Relaxed structures: LaMnSbO6

Biaxial strain was applied to LaMnSbO6 in the (0001) plane. Positive strain is tensile. Indices refer to the conventional cell of the ordered crystal (P312). The atoms and the rest of the lattice relaxed, so that the only stress is the imposed one.

LaMnSbO6 (P312), spin-polarized, relaxed in rVV10+U (our DFT code):
{"group": "P312", "cell": {"a": 5.219, "c": 5.226}, "sites": [["La", "1a", 0, 0, 0], ["Mn", "1d", "1/3", "2/3", 0.5], ["O", "6l", 0.0107, 0.3782, 0.2885], ["Sb", "1f", "2/3", "1/3", 0.5]]}

LaMnSbO6 (P312), spin-polarized, relaxed in r2SCAN+rVV10 (our DFT code):
{"group": "P312", "cell": {"a": 5.114, "c": 5.199}, "sites": [["La", "1a", 0, 0, 0], ["Mn", "1d", "1/3", "2/3", 0.5], ["O", "6l", 0.0117, 0.38, 0.2917], ["Sb", "1f", "2/3", "1/3", 0.5]]}

LaMnSbO6 (P312), -2% biaxial strain in the (0001) plane, spin-polarized, relaxed in PBEsol (VASP):
{"group": "P312", "cell": {"a": 5.02, "c": 5.297}, "sites": [["La", "1a", 0, 0, 0], ["Mn", "1d", "1/3", "2/3", 0.5], ["O", "6l", 0.0145, 0.3772, 0.2916], ["Sb", "1f", "2/3", "1/3", 0.5]]}

LaMnSbO6 (P312), -2% biaxial strain in the (0001) plane, spin-polarized, relaxed in rVV10+U (our DFT code):
{"group": "P312", "cell": {"a": 5.115, "c": 5.34}, "sites": [["La", "1a", 0, 0, 0], ["Mn", "1d", "1/3", "2/3", 0.5], ["O", "6l", 0.0115, 0.3766, 0.2901], ["Sb", "1f", "2/3", "1/3", 0.5]]}

LaMnSbO6 (P312), -2% biaxial strain in the (0001) plane, spin-polarized, relaxed in r2SCAN+rVV10 (our DFT code):
{"group": "P312", "cell": {"a": 5.012, "c": 5.313}, "sites": [["La", "1a", 0, 0, 0], ["Mn", "1d", "1/3", "2/3", 0.5], ["O", "6l", 0.0123, 0.3777, 0.2933], ["Sb", "1f", "2/3", "1/3", 0.5]]}

LaMnSbO6 (P312), -1% biaxial strain in the (0001) plane, spin-polarized, relaxed in PBEsol (VASP):
{"group": "P312", "cell": {"a": 5.071, "c": 5.238}, "sites": [["La", "1a", 0, 0, 0], ["Mn", "1d", "1/3", "2/3", 0.5], ["O", "6l", 0.0143, 0.3784, 0.2909], ["Sb", "1f", "2/3", "1/3", 0.5]]}

LaMnSbO6 (P312), -1% biaxial strain in the (0001) plane, spin-polarized, relaxed in rVV10+U (our DFT code):
{"group": "P312", "cell": {"a": 5.167, "c": 5.283}, "sites": [["La", "1a", 0, 0, 0], ["Mn", "1d", "1/3", "2/3", 0.5], ["O", "6l", 0.0112, 0.3775, 0.2893], ["Sb", "1f", "2/3", "1/3", 0.5]]}

LaMnSbO6 (P312), -1% biaxial strain in the (0001) plane, spin-polarized, relaxed in r2SCAN+rVV10 (our DFT code):
{"group": "P312", "cell": {"a": 5.063, "c": 5.256}, "sites": [["La", "1a", 0, 0, 0], ["Mn", "1d", "1/3", "2/3", 0.5], ["O", "6l", 0.012, 0.3789, 0.2925], ["Sb", "1f", "2/3", "1/3", 0.5]]}

LaMnSbO6 (P312), +1% biaxial strain in the (0001) plane, spin-polarized, relaxed in PBEsol (VASP):
{"group": "P312", "cell": {"a": 5.174, "c": 5.122}, "sites": [["La", "1a", 0, 0, 0], ["Mn", "1d", "1/3", "2/3", 0.5], ["O", "6l", 0.0137, 0.3802, 0.2895], ["Sb", "1f", "2/3", "1/3", 0.5]]}

LaMnSbO6 (P312), +1% biaxial strain in the (0001) plane, spin-polarized, relaxed in rVV10+U (our DFT code):
{"group": "P312", "cell": {"a": 5.271, "c": 5.17}, "sites": [["La", "1a", 0, 0, 0], ["Mn", "1d", "1/3", "2/3", 0.5], ["O", "6l", 0.0103, 0.3787, 0.2877], ["Sb", "1f", "2/3", "1/3", 0.5]]}

LaMnSbO6 (P312), +1% biaxial strain in the (0001) plane, spin-polarized, relaxed in r2SCAN+rVV10 (our DFT code):
{"group": "P312", "cell": {"a": 5.165, "c": 5.142}, "sites": [["La", "1a", 0, 0, 0], ["Mn", "1d", "1/3", "2/3", 0.5], ["O", "6l", 0.0113, 0.3808, 0.291], ["Sb", "1f", "2/3", "1/3", 0.5]]}

LaMnSbO6 (P312), +2% biaxial strain in the (0001) plane, spin-polarized, relaxed in PBEsol (VASP):
{"group": "P312", "cell": {"a": 5.225, "c": 5.066}, "sites": [["La", "1a", 0, 0, 0], ["Mn", "1d", "1/3", "2/3", 0.5], ["O", "6l", 0.0134, 0.3808, 0.2889], ["Sb", "1f", "2/3", "1/3", 0.5]]}

LaMnSbO6 (P312), +2% biaxial strain in the (0001) plane, spin-polarized, relaxed in rVV10+U (our DFT code):
{"group": "P312", "cell": {"a": 5.323, "c": 5.114}, "sites": [["La", "1a", 0, 0, 0], ["Mn", "1d", "1/3", "2/3", 0.5], ["O", "6l", 0.0098, 0.3789, 0.287], ["Sb", "1f", "2/3", "1/3", 0.5]]}

LaMnSbO6 (P312), +2% biaxial strain in the (0001) plane, spin-polarized, relaxed in r2SCAN+rVV10 (our DFT code):
{"group": "P312", "cell": {"a": 5.216, "c": 5.085}, "sites": [["La", "1a", 0, 0, 0], ["Mn", "1d", "1/3", "2/3", 0.5], ["O", "6l", 0.011, 0.3815, 0.2902], ["Sb", "1f", "2/3", "1/3", 0.5]]}

LaMnSbO6 (P312), +2% biaxial strain in the (0001) plane, other dimensions held, spin-polarized, relaxed in PBEsol (VASP):
{"group": "P312", "cell": {"a": 5.225, "c": 5.18}, "sites": [["La", "1a", 0, 0, 0], ["Mn", "1d", "1/3", "2/3", 0.5], ["O", "6l", 0.0132, 0.3797, 0.2921], ["Sb", "1f", "2/3", "1/3", 0.5]]}

LaMnSbO6 (P312), +2% biaxial strain in the (0001) plane, other dimensions held, spin-polarized, relaxed in rVV10+U (our DFT code):
{"group": "P312", "cell": {"a": 5.323, "c": 5.226}, "sites": [["La", "1a", 0, 0, 0], ["Mn", "1d", "1/3", "2/3", 0.5], ["O", "6l", 0.0095, 0.3777, 0.29], ["Sb", "1f", "2/3", "1/3", 0.5]]}

LaMnSbO6 (P312), +2% biaxial strain in the (0001) plane, other dimensions held, spin-polarized, relaxed in r2SCAN+rVV10 (our DFT code):
{"group": "P312", "cell": {"a": 5.216, "c": 5.199}, "sites": [["La", "1a", 0, 0, 0], ["Mn", "1d", "1/3", "2/3", 0.5], ["O", "6l", 0.0108, 0.3803, 0.2935], ["Sb", "1f", "2/3", "1/3", 0.5]]}
